Relaxed structures: CaMg2Al2N4

The amount of O in CaMg2Al2N4 was varied, by putting it in place of one N atom (site 3 of 4) in cells of 72, 45 and 27 atoms. In each cell the atoms and the lattice relaxed.

CaMg2Al2N4 (Cm), relaxed in r2SCAN+D4:
{"group": "Cm", "cell": {"a": 11.257, "b": 3.255, "c": 8.006, "beta": 133.37}, "sites": [["Al", "2a", 0.087, 0.5, 0.3847], ["Al", "2a", 0.1527, 0, 0.7902], ["Ca", "2a", 0.4981, 0.5, 0.997], ["Mg", "2a", 0.301, 0.5, 0.1606], ["Mg", "2a", 0.3302, 0, 0.516], ["N", "2a", 0.068, 0.5, 0.8097], ["N", "2a", 0.1416, 0, 0.5463], ["N", "2a", 0.2135, 0.5, 0.3113], ["N", "2a", 0.3729, 0, 0.0904]]}

O substituting for N (site 3 of 4) in CaMg2Al2N4 (Cm), 3.12% O, relaxed in r2SCAN:
72
Lattice="-5.497 -6.539 5.8579 5.497 -6.539 -5.8579 5.797 -6.539 5.8572" pbc="T T T"
N 6.191 -8.178 -4.018
Al 4.348 -8.172 -3.617
Mg 6.37 -9.809 -2.809
N 4.035 -9.809 -2.71
N 4.039 -6.533 -2.715
Al 8.513 -11.441 -1.235
Al 2.894 -9.809 -1.227
Al 2.897 -6.536 -1.234
N 1.825 -11.448 -1.103
N 7.44 -9.809 -1.087
N 1.825 -8.169 -1.103
N 1.839 -4.882 -1.083
Ca 0.017 -13.07 0.019
Ca 5.671 -11.43 0.015
Ca 0.031 -9.809 0.014
Ca 5.671 -8.187 0.015
Ca 0.017 -6.548 0.019
Ca -0.001 -3.27 0.023
N 3.746 -13.099 0.495
N 9.384 -11.434 0.502
N 3.741 -9.809 0.51
N 3.746 -6.518 0.495
Mg 8.173 -9.809 0.943
Mg 8.192 -13.067 0.963
Mg 2.543 -11.447 0.952
Mg 2.543 -8.17 0.952
Mg 2.522 -4.927 0.986
N 6.35 -13.086 1.845
N 0.708 -11.445 1.838
N 0.708 -8.172 1.838
N 0.694 -4.9 1.84
N 6.356 -9.809 1.862
Al 4.507 -13.081 2.232
Al -1.131 -11.439 2.241
Al 4.508 -9.809 2.247
Al -1.131 -8.178 2.241
Al 4.507 -6.536 2.232
Al -1.149 -4.906 2.24
Mg 6.564 -14.717 3.029
Mg 0.891 -13.08 3.038
Mg 0.912 -9.809 3.035
Mg 0.891 -6.537 3.038
N 4.108 -14.72 3.093
N 4.193 -11.451 3.148
Mg 6.53 -11.453 3.052
N 4.193 -8.166 3.148
Mg 6.53 -8.164 3.052
N -1.458 -6.545 3.143
N 4.108 -4.897 3.093
N -1.412 -9.809 3.195
Al 3.016 -14.715 4.623
Al 3.042 -11.447 4.625
Al -2.664 -9.809 4.558
Al 3.042 -8.17 4.625
Al -2.6 -6.542 4.624
N 1.955 -13.075 4.767
N 1.973 -9.809 4.758
N -3.658 -8.196 4.775
N 1.955 -6.542 4.767
Ca 0.225 -11.491 5.842
Ca 0.225 -8.126 5.842
N 3.887 -14.722 6.359
N 3.875 -11.445 6.367
O -1.826 -9.809 6.403
N 3.875 -8.172 6.367
Mg 2.695 -13.089 6.821
Mg 2.678 -9.809 6.8
Mg -2.975 -8.151 6.844
N 0.853 -13.07 7.702
N 0.802 -9.809 7.658
Al -0.993 -9.809 8.14
Mg 1.067 -11.439 8.887

O substituting for N (site 3 of 4) in CaMg2Al2N4 (Cm), 3.12% O, relaxed in PBEsol:
72
Lattice="-5.4858 -6.5335 5.8651 5.4858 -6.5335 -5.8651 5.7967 -6.5335 5.8752" pbc="T T T"
N 6.18 -8.171 -4.026
Al 4.337 -8.166 -3.626
Mg 6.375 -9.8 -2.808
N 4.008 -9.8 -2.724
N 4.017 -6.527 -2.73
Al 8.495 -11.43 -1.232
Al 2.886 -9.8 -1.224
Al 2.89 -6.53 -1.234
N 1.809 -11.437 -1.086
N 7.414 -9.8 -1.064
N 1.809 -8.163 -1.086
N 1.823 -4.881 -1.066
Ca 0.027 -13.062 0.03
Ca 5.673 -11.418 0.029
Ca 0.045 -9.8 0.029
Ca 5.673 -8.182 0.029
Ca 0.027 -6.539 0.03
Ca 0.006 -3.267 0.029
N 3.763 -13.083 0.482
N 9.394 -11.425 0.492
N 3.755 -9.8 0.504
N 3.763 -6.517 0.482
Mg 8.193 -13.055 0.981
Mg 2.549 -11.437 0.964
Mg 8.176 -9.8 0.962
Mg 2.549 -8.163 0.964
Mg 2.534 -4.926 1.005
N 0.712 -11.436 1.84
N 0.712 -8.165 1.84
N 0.694 -4.896 1.839
N 6.347 -13.079 1.855
N 6.355 -9.8 1.87
Al 4.501 -13.068 2.235
Al -1.13 -11.429 2.237
Al -1.13 -8.171 2.237
Al 4.501 -6.533 2.235
Al -1.149 -4.901 2.239
Al 4.505 -9.8 2.255
Mg 6.574 -14.709 3.047
Mg 0.918 -9.8 3.049
N 4.05 -14.706 3.064
Mg 0.899 -13.071 3.051
Mg 6.534 -11.444 3.072
Mg 6.534 -8.156 3.072
N -1.469 -6.54 3.135
Mg 0.899 -6.529 3.051
N 4.05 -4.894 3.064
N 4.184 -11.441 3.155
N -1.426 -9.8 3.183
N 4.184 -8.159 3.155
Al 3.01 -14.704 4.634
Al 3.038 -11.438 4.64
Al -2.659 -9.8 4.571
Al 3.038 -8.163 4.64
Al -2.596 -6.537 4.631
N 1.941 -13.064 4.797
N 1.96 -9.8 4.787
N -3.662 -8.186 4.799
N 1.941 -6.537 4.797
Ca 0.239 -11.485 5.867
Ca 0.239 -8.115 5.867
N 3.909 -14.709 6.357
N 3.892 -11.435 6.372
O -1.796 -9.8 6.384
N 3.892 -8.165 6.372
Mg 2.707 -13.079 6.846
Mg 2.689 -9.8 6.826
Mg -2.952 -8.141 6.87
N 0.861 -13.055 7.72
N 0.808 -9.8 7.676
Al -0.994 -9.8 8.144
Mg 1.088 -11.425 8.912

O substituting for N (site 3 of 4) in CaMg2Al2N4 (Cm), 3.12% O, relaxed in r2SCAN+D4:
72
Lattice="-5.4844 -6.5211 5.842 5.4844 -6.5211 -5.842 5.7778 -6.5211 5.8358" pbc="T T T"
N 6.177 -8.155 -4.01
Al 4.34 -8.15 -3.606
Mg 6.355 -9.782 -2.806
N 4.031 -9.782 -2.697
N 4.038 -6.514 -2.701
Al 8.488 -11.409 -1.235
Al 2.884 -9.782 -1.224
Al 2.887 -6.518 -1.232
N 1.816 -11.416 -1.1
N 7.416 -9.782 -1.087
N 1.816 -8.147 -1.1
N 1.831 -4.869 -1.08
Ca 0.014 -13.034 0.013
Ca 5.653 -11.398 0.006
Ca 0.03 -9.782 0.01
Ca 5.653 -8.165 0.006
Ca 0.014 -6.529 0.013
Ca -0.004 -3.261 0.017
N 3.735 -13.062 0.492
N 9.358 -11.403 0.497
N 3.73 -9.782 0.508
N 3.735 -6.501 0.492
Mg 2.534 -11.416 0.948
Mg 8.149 -9.782 0.937
Mg 2.534 -8.147 0.948
Mg 8.167 -13.031 0.956
Mg 2.515 -4.914 0.982
N 6.333 -13.051 1.834
N 0.708 -11.414 1.83
N 0.708 -8.15 1.83
N 0.693 -4.887 1.832
N 6.34 -9.782 1.852
Al 4.495 -13.044 2.224
Al -1.126 -11.407 2.236
Al 4.496 -9.782 2.241
Al -1.126 -8.156 2.236
Al 4.495 -6.519 2.224
Al -1.145 -4.892 2.236
Mg 6.541 -14.678 3.014
Mg 0.888 -13.045 3.026
Mg 6.51 -11.422 3.039
Mg 0.91 -9.782 3.023
Mg 6.51 -8.142 3.039
Mg 0.888 -6.518 3.026
N 4.097 -14.679 3.083
N 4.188 -11.419 3.144
N 4.188 -8.144 3.144
N -1.446 -6.528 3.141
N 4.097 -4.884 3.083
N -1.401 -9.782 3.194
Al -2.66 -9.782 4.547
Al 3.003 -14.675 4.607
Al 3.029 -11.416 4.61
Al 3.029 -8.148 4.61
Al -2.597 -6.524 4.61
N 1.961 -9.782 4.743
N 1.944 -13.04 4.752
N -3.653 -8.173 4.762
N 1.944 -6.523 4.752
Ca 0.216 -11.46 5.815
Ca 0.216 -8.104 5.815
N 3.874 -14.681 6.339
N 3.86 -11.414 6.347
N 3.86 -8.149 6.347
O -1.824 -9.782 6.381
Mg 2.682 -13.053 6.798
Mg 2.665 -9.782 6.778
Mg -2.97 -8.128 6.824
N 0.796 -9.782 7.63
N 0.849 -13.034 7.676
Al -0.995 -9.782 8.113
Mg 1.057 -11.406 8.856

O substituting for N (site 3 of 4) in CaMg2Al2N4 (Cm), 3.12% O, relaxed in HSE06:
72
Lattice="-5.4866 -6.5303 5.8558 5.4866 -6.5303 -5.8558 5.7963 -6.5303 5.8648" pbc="T T T"
N 6.18 -8.166 -4.016
Al 4.341 -8.163 -3.617
Mg 6.376 -9.795 -2.812
N 4.026 -9.795 -2.711
N 4.031 -6.525 -2.718
Al 8.503 -11.424 -1.23
Al 2.894 -9.795 -1.224
Al 2.898 -6.527 -1.233
N 1.83 -11.433 -1.101
N 7.425 -9.795 -1.075
N 1.83 -8.158 -1.101
N 1.837 -4.877 -1.08
Ca 0.019 -13.055 0.025
Ca 5.667 -11.413 0.025
Ca 0.034 -9.795 0.024
Ca 5.667 -8.178 0.025
Ca 0.02 -6.536 0.025
Ca 0.001 -3.265 0.025
N 3.75 -13.077 0.492
N 9.378 -11.421 0.505
N 3.741 -9.795 0.515
N 3.75 -6.514 0.492
Mg 8.185 -13.049 0.973
Mg 2.541 -11.432 0.95
Mg 8.169 -9.795 0.955
Mg 2.541 -8.159 0.95
Mg 2.528 -4.921 0.996
N 0.712 -11.43 1.843
N 0.712 -8.161 1.843
N 0.694 -4.895 1.84
N 6.345 -13.074 1.858
N 6.353 -9.795 1.872
Al 4.501 -13.06 2.235
Al -1.128 -11.425 2.237
Al -1.128 -8.166 2.237
Al 4.501 -6.531 2.235
Al -1.145 -4.898 2.239
Al 4.507 -9.795 2.254
Mg 6.56 -14.703 3.045
Mg 0.897 -13.064 3.04
Mg 0.913 -9.795 3.04
Mg 0.897 -6.527 3.04
N 4.064 -14.698 3.068
Mg 6.531 -11.44 3.061
Mg 6.531 -8.151 3.061
N -1.456 -6.536 3.138
N 4.064 -4.893 3.068
N 4.194 -11.434 3.157
N -1.418 -9.795 3.182
N 4.194 -8.157 3.157
Al 3.017 -14.697 4.626
Al 3.043 -11.433 4.632
Al -2.652 -9.795 4.56
Al 3.043 -8.158 4.632
Al -2.589 -6.534 4.623
N 1.953 -13.058 4.775
N 1.974 -9.795 4.763
N -3.65 -8.184 4.776
N 1.953 -6.533 4.775
Ca 0.232 -11.478 5.855
Ca 0.232 -8.113 5.855
N 3.891 -14.701 6.36
N 3.875 -11.429 6.374
O -1.81 -9.795 6.384
N 3.875 -8.162 6.374
Mg 2.698 -13.072 6.828
Mg 2.68 -9.795 6.807
Mg -2.958 -8.139 6.852
N 0.859 -13.047 7.713
N 0.803 -9.795 7.667
Al -0.995 -9.795 8.139
Mg 1.074 -11.419 8.901

O substituting for N (site 3 of 4) in CaMg2Al2N4 (Cm), 5% O, relaxed in r2SCAN:
45
Lattice="5.4941 0 -5.8562 -5.808 0 -5.8688 5.6511 8.1766 0.0063" pbc="T T T"
Mg 2.217 4.906 -10.789
N 0.396 1.65 -9.864
N 6.037 6.545 -9.864
Al 4.193 6.542 -9.485
Mg 0.577 0.01 -8.667
Mg 0.623 3.276 -8.673
N -1.804 0.004 -8.612
N 3.847 1.632 -8.605
N 3.895 4.906 -8.551
Al -2.905 0.002 -7.097
Al 2.746 1.634 -7.091
Al 2.702 4.906 -7.135
Al 8.368 6.542 -7.097
N 1.65 0.008 -6.938
N 1.696 3.295 -6.93
N 7.289 4.906 -6.933
N 1.696 6.517 -6.93
Ca 5.576 3.223 -5.85
Ca 5.576 6.589 -5.85
Ca -0.113 1.646 -5.837
Ca -0.126 4.906 -5.829
Ca -0.113 8.165 -5.837
N 3.61 1.648 -5.379
N -2.066 3.276 -5.375
N 9.236 6.536 -5.362
N 3.61 8.164 -5.379
O 3.547 4.906 -5.336
Mg 2.406 0.006 -4.89
Mg -3.245 1.63 -4.896
Mg 2.395 3.244 -4.84
Mg 2.395 6.568 -4.84
N 0.543 3.267 -4.008
N 6.156 4.906 -4.025
N 6.204 8.162 -3.995
Al -1.296 0.001 -3.639
Al 4.355 1.635 -3.632
Al -1.301 3.27 -3.629
Al 4.353 4.906 -3.571
Mg 0.734 1.625 -2.805
N 3.885 3.274 -2.822
Mg 0.728 4.906 -2.802
N 3.885 6.538 -2.822
Mg 6.431 6.536 -2.804
Al 2.874 3.27 -1.24
N 1.807 1.627 -1.076

O substituting for N (site 3 of 4) in CaMg2Al2N4 (Cm), 5% O, relaxed in PBEsol:
45
Lattice="5.4864 0 -5.8612 -5.8127 0 -5.8858 5.6495 8.167 0.0123" pbc="T T T"
Mg 2.209 4.9 -10.8
N 0.386 1.651 -9.884
N 6.025 6.538 -9.884
Al 4.18 6.532 -9.502
Mg 0.575 0.009 -8.678
Mg 0.629 3.272 -8.682
N -1.826 0.003 -8.639
N 3.823 1.63 -8.627
N 3.885 4.9 -8.563
Al -2.914 0.004 -7.113
Al 2.735 1.629 -7.101
Al 2.696 4.9 -7.138
Al 8.352 6.533 -7.101
N 1.628 0.008 -6.933
N 1.679 3.29 -6.925
N 7.264 4.9 -6.922
N 1.679 6.511 -6.925
Ca -0.113 1.647 -5.839
Ca 5.573 3.217 -5.849
Ca -0.118 4.9 -5.827
Ca 5.573 6.584 -5.849
Ca -0.113 8.154 -5.839
N 3.623 1.643 -5.4
N -2.057 3.273 -5.4
O 3.561 4.9 -5.361
N 9.242 6.527 -5.375
N 3.623 8.157 -5.4
Mg 2.407 0.005 -4.889
Mg -3.243 1.628 -4.901
Mg 2.398 3.236 -4.837
Mg 2.398 6.564 -4.837
N 0.539 3.262 -4.023
N 6.15 4.9 -4.024
N 6.199 8.149 -3.998
Al -1.303 0 -3.652
Al 4.347 1.633 -3.64
Al -1.306 3.268 -3.64
Al 4.342 4.9 -3.579
N 3.833 3.269 -2.852
N 3.833 6.532 -2.852
Mg 0.738 1.624 -2.804
Mg 0.738 4.9 -2.805
Mg 6.441 6.528 -2.796
Al 2.866 3.267 -1.24
N 1.791 1.626 -1.06

O substituting for N (site 3 of 4) in CaMg2Al2N4 (Cm), 5% O, relaxed in r2SCAN+D4:
45
Lattice="5.4783 0 -5.8409 -5.7896 0 -5.8518 5.6339 8.1556 0.0055" pbc="T T T"
Mg 2.212 4.893 -10.758
N 0.4 1.646 -9.836
N 6.024 6.528 -9.838
Al 4.183 6.525 -9.459
N -1.796 0.003 -8.586
Mg 0.576 0.01 -8.643
N 3.838 1.628 -8.581
Mg 0.621 3.267 -8.648
N 3.887 4.893 -8.525
Al -2.897 0.002 -7.078
Al 2.737 1.629 -7.073
Al 2.694 4.893 -7.115
Al 8.342 6.525 -7.078
N 1.641 0.008 -6.918
N 1.688 3.286 -6.909
N 7.263 4.893 -6.913
N 1.688 6.5 -6.909
Ca -0.113 1.643 -5.825
Ca 5.558 3.215 -5.838
Ca -0.123 4.893 -5.813
Ca 5.558 6.572 -5.838
Ca -0.113 8.144 -5.825
N 3.602 1.643 -5.366
N -2.058 3.268 -5.36
N 3.602 8.144 -5.366
O 3.539 4.893 -5.323
N 9.21 6.519 -5.35
Mg 2.4 0.006 -4.875
Mg -3.234 1.625 -4.881
Mg 2.39 3.234 -4.826
Mg 2.39 6.552 -4.826
N 0.545 3.258 -3.997
N 6.14 4.893 -4.014
N 6.189 8.141 -3.985
Al -1.29 0.001 -3.628
Al 4.344 1.63 -3.623
Al -1.295 3.262 -3.618
Al 4.34 4.893 -3.562
Mg 0.732 1.621 -2.797
N 3.87 3.265 -2.817
Mg 0.728 4.893 -2.795
N 3.87 6.522 -2.817
Mg 6.41 6.519 -2.796
Al 2.863 3.262 -1.237
N 1.797 1.623 -1.071

O substituting for N (site 3 of 4) in CaMg2Al2N4 (Cm), 5% O, relaxed in HSE06:
45
Lattice="5.4893 0 -5.8571 -5.8078 0 -5.8743 5.6485 8.1652 0.0086" pbc="T T T"
Mg 2.208 4.899 -10.792
N 0.392 1.652 -9.869
N 6.031 6.541 -9.87
Al 4.189 6.534 -9.489
Mg 0.58 0.013 -8.674
Mg 0.614 3.273 -8.67
N -1.802 0.003 -8.614
N 3.846 1.631 -8.605
N 3.891 4.899 -8.56
Al -2.906 0.001 -7.102
Al 2.743 1.632 -7.094
Al 2.706 4.899 -7.138
Al 8.36 6.532 -7.097
N 1.647 0.008 -6.944
N 1.7 3.291 -6.935
N 7.281 4.899 -6.936
N 1.7 6.507 -6.935
Ca -0.125 1.65 -5.836
Ca 5.568 3.217 -5.843
Ca -0.127 4.899 -5.83
Ca 5.568 6.581 -5.843
Ca -0.125 8.148 -5.836
N 3.608 1.643 -5.38
N -2.073 3.27 -5.374
N 9.224 6.528 -5.357
N 3.608 8.155 -5.38
O 3.549 4.899 -5.34
Mg 2.398 0.007 -4.896
Mg -3.251 1.627 -4.905
Mg 2.393 3.24 -4.843
Mg 2.393 6.558 -4.843
N 0.542 3.257 -4.013
N 6.148 4.899 -4.024
N 6.2 8.146 -3.995
Al -1.297 0.003 -3.641
Al 4.351 1.63 -3.633
Al -1.3 3.265 -3.632
Al 4.345 4.899 -3.567
Mg 0.739 1.62 -2.809
N 3.875 3.265 -2.823
Mg 0.742 4.899 -2.814
N 3.875 6.533 -2.823
Mg 6.422 6.525 -2.796
Al 2.871 3.267 -1.24
N 1.806 1.625 -1.078

O substituting for N (site 3 of 4) in CaMg2Al2N4 (Cm), 8.33% O, relaxed in r2SCAN:
27
Lattice="5.6775 -4.8911 0.0238 -5.6775 -4.8911 -0.0238 -0.1756 4.8911 -5.8637" pbc="T T T"
Ca -5.756 -0.037 -5.854
Ca -0.078 -1.593 -5.83
Ca -0.106 1.63 -5.836
O -2.096 -3.261 -5.375
N 3.624 -1.64 -5.397
N -2.053 0.01 -5.421
Mg 2.389 -3.261 -4.934
Mg -3.256 -1.598 -4.822
Mg 2.422 -0.032 -4.798
N 0.499 -3.261 -4.033
N -5.149 -1.605 -3.998
N 0.529 -0.025 -3.974
Al -1.324 0.005 -3.656
Al -1.308 -3.261 -3.551
Al 4.353 -1.636 -3.632
N -1.923 -4.901 -2.933
N -1.923 -1.62 -2.933
Mg 0.813 -4.868 -2.783
Mg 0.813 -1.654 -2.783
Mg 0.713 1.63 -2.781
N 4.047 -3.261 -2.686
Al -2.769 -4.884 -1.262
Al -2.769 -1.638 -1.262
Al 2.891 -3.261 -1.232
N -3.879 -3.261 -1.085
N 1.874 -4.869 -1.025
N 1.874 -1.652 -1.025

O substituting for N (site 3 of 4) in CaMg2Al2N4 (Cm), 8.33% O, relaxed in r2SCAN+D4:
27
Lattice="5.6571 -4.8784 0.0248 -5.6571 -4.8784 -0.0248 -0.1761 4.8784 -5.8502" pbc="T T T"
Ca -0.079 -1.59 -5.816
Ca -5.736 -0.036 -5.841
Ca -0.106 1.626 -5.824
O -2.085 -3.252 -5.365
N 3.614 -1.636 -5.387
N -2.043 0.01 -5.412
Mg 2.381 -3.252 -4.922
Mg -3.243 -1.594 -4.811
Mg 2.414 -0.032 -4.786
N 0.501 -3.252 -4.024
N -5.127 -1.6 -3.987
N 0.53 -0.026 -3.963
Al 4.338 -1.632 -3.625
Al -1.319 0.006 -3.65
Al -1.302 -3.252 -3.537
N -1.924 -4.891 -2.932
N -1.924 -1.614 -2.932
Mg 0.811 -4.853 -2.774
Mg 0.811 -1.651 -2.774
Mg 0.712 1.626 -2.775
N 4.028 -3.252 -2.682
Al -2.761 -4.871 -1.259
Al -2.761 -1.634 -1.259
Al 2.879 -3.252 -1.228
N -3.87 -3.252 -1.081
N 1.862 -4.857 -1.018
N 1.862 -1.648 -1.018

O substituting for N (site 3 of 4) in CaMg2Al2N4 (Cm), 8.33% O, relaxed in HSE06:
27
Lattice="5.6736 -4.8833 0.0288 -5.6736 -4.8833 -0.0288 -0.1806 4.8833 -5.8688" pbc="T T T"
Ca -5.754 -0.038 -5.858
Ca -0.08 -1.59 -5.83
Ca -0.11 1.628 -5.838
O -2.094 -3.256 -5.388
N 3.617 -1.639 -5.4
N -2.056 0.011 -5.429
Mg 2.383 -3.256 -4.935
Mg -3.257 -1.597 -4.83
Mg 2.416 -0.031 -4.801
N 0.496 -3.256 -4.025
N -5.152 -1.603 -4.006
N 0.522 -0.024 -3.977
Al -1.33 0.005 -3.662
Al -1.313 -3.256 -3.553
Al 4.343 -1.633 -3.633
N -1.941 -4.893 -2.947
N -1.941 -1.618 -2.947
Mg 0.826 -4.864 -2.785
Mg 0.826 -1.647 -2.785
Mg 0.717 1.628 -2.784
N 4.034 -3.256 -2.69
Al -2.765 -4.874 -1.264
Al -2.765 -1.637 -1.264
Al 2.891 -3.256 -1.23
N -3.884 -3.256 -1.084
N 1.874 -4.862 -1.021
N 1.874 -1.649 -1.021
